Relaxed structures: TlTaF6

In TlTaF6, every Tl atom was replaced by K or In. Each began in the structure of TlTaF6, and the atoms and the lattice relaxed within its symmetry.

TlTaF6 (R-3), relaxed in LDA (Quantum ESPRESSO):
{"group": "R-3", "cell": {"a": 6.487, "c": 15.868}, "sites": [["F", "18f", 0.0574, 0.5346, 0.2358], ["Ta", "3b", 0, 0, 0.5], ["Tl", "3a", 0, 0, 0]]}

TlTaF6 (R-3), relaxed in r2SCAN (our DFT code):
{"group": "R-3", "cell": {"a": 6.666, "c": 16.341}, "sites": [["F", "18f", 0.0636, 0.5262, 0.2341], ["Ta", "3b", 0, 0, 0.5], ["Tl", "3a", 0, 0, 0]]}

TlTaF6 (R-3), relaxed in HSE06 (VASP):
{"group": "R-3", "cell": {"a": 6.724, "c": 16.45}, "sites": [["F", "18f", 0.0659, 0.5385, 0.2336], ["Ta", "3b", 0, 0, 0.5], ["Tl", "3a", 0, 0, 0]]}

KTaF6 (R-3), relaxed in LDA (Quantum ESPRESSO):
{"group": "R-3", "cell": {"a": 6.271, "c": 15.37}, "sites": [["F", "18f", 0.048, 0.529, 0.238], ["K", "3a", 0, 0, 0], ["Ta", "3b", 0, 0, 0.5]]}

KTaF6 (R-3), relaxed in HSE06 (VASP):
{"group": "R-3", "cell": {"a": 6.464, "c": 15.825}, "sites": [["F", "18f", 0.0552, 0.5321, 0.2362], ["K", "3a", 0, 0, 0], ["Ta", "3b", 0, 0, 0.5]]}

KTaF6 (started in R-3), relaxed in rev-vdW-DF2 (CP2K):
{"group": "R-3m", "cell": {"a": 6.427, "c": 15.757}, "sites": [["F", "18h", 0.054, 0.527, 0.2364], ["K", "3a", 0, 0, 0], ["Ta", "3b", 0, 0, 0.5]]}

InTaF6 (R-3), relaxed in LDA (Quantum ESPRESSO):
{"group": "R-3", "cell": {"a": 6.425, "c": 15.768}, "sites": [["F", "18f", 0.0547, 0.5223, 0.2362], ["In", "3a", 0, 0, 0], ["Ta", "3b", 0, 0, 0.5]]}

InTaF6 (R-3), relaxed in r2SCAN (our DFT code):
{"group": "R-3", "cell": {"a": 6.618, "c": 16.254}, "sites": [["F", "18f", 0.0616, 0.5257, 0.2344], ["In", "3a", 0, 0, 0], ["Ta", "3b", 0, 0, 0.5]]}

InTaF6 (R-3), relaxed in HSE06 (VASP):
{"group": "R-3", "cell": {"a": 6.684, "c": 16.344}, "sites": [["F", "18f", 0.0642, 0.5371, 0.2341], ["In", "3a", 0, 0, 0], ["Ta", "3b", 0, 0, 0.5]]}

KTaF6 (R-3), held on the lattice of TlTaF6, relaxed in PBEsol (our DFT code):
{"group": "R-3", "cell": {"a": 6.648, "c": 16.297}, "sites": [["F", "18f", 0.0621, 0.5324, 0.2344], ["K", "3a", 0, 0, 0], ["Ta", "3b", 0, 0, 0.5]]}

KTaF6 (R-3), held on the lattice of TlTaF6, relaxed in LDA (Quantum ESPRESSO):
{"group": "R-3", "cell": {"a": 6.485, "c": 15.852}, "sites": [["F", "18f", 0.0565, 0.5287, 0.236], ["K", "3a", 0, 0, 0], ["Ta", "3b", 0, 0, 0.5]]}

KTaF6 (started in R-3), held on the lattice of TlTaF6, relaxed in HSE06 (VASP):
{"group": "R-3m", "cell": {"a": 6.723, "c": 16.463}, "sites": [["F", "18h", 0.0652, 0.5326, 0.2337], ["K", "3a", 0, 0, 0], ["Ta", "3b", 0, 0, 0.5]]}
